Relaxed crystal structures

SbTe2 (P-3m1), relaxed in r2SCAN+rVV10:
{"group": "P-3m1", "cell": {"a": 4.158, "c": 6.33}, "sites": [["Sb", "1a", 0, 0, 0], ["Te", "2d", "1/3", "2/3", 0.2934]]}
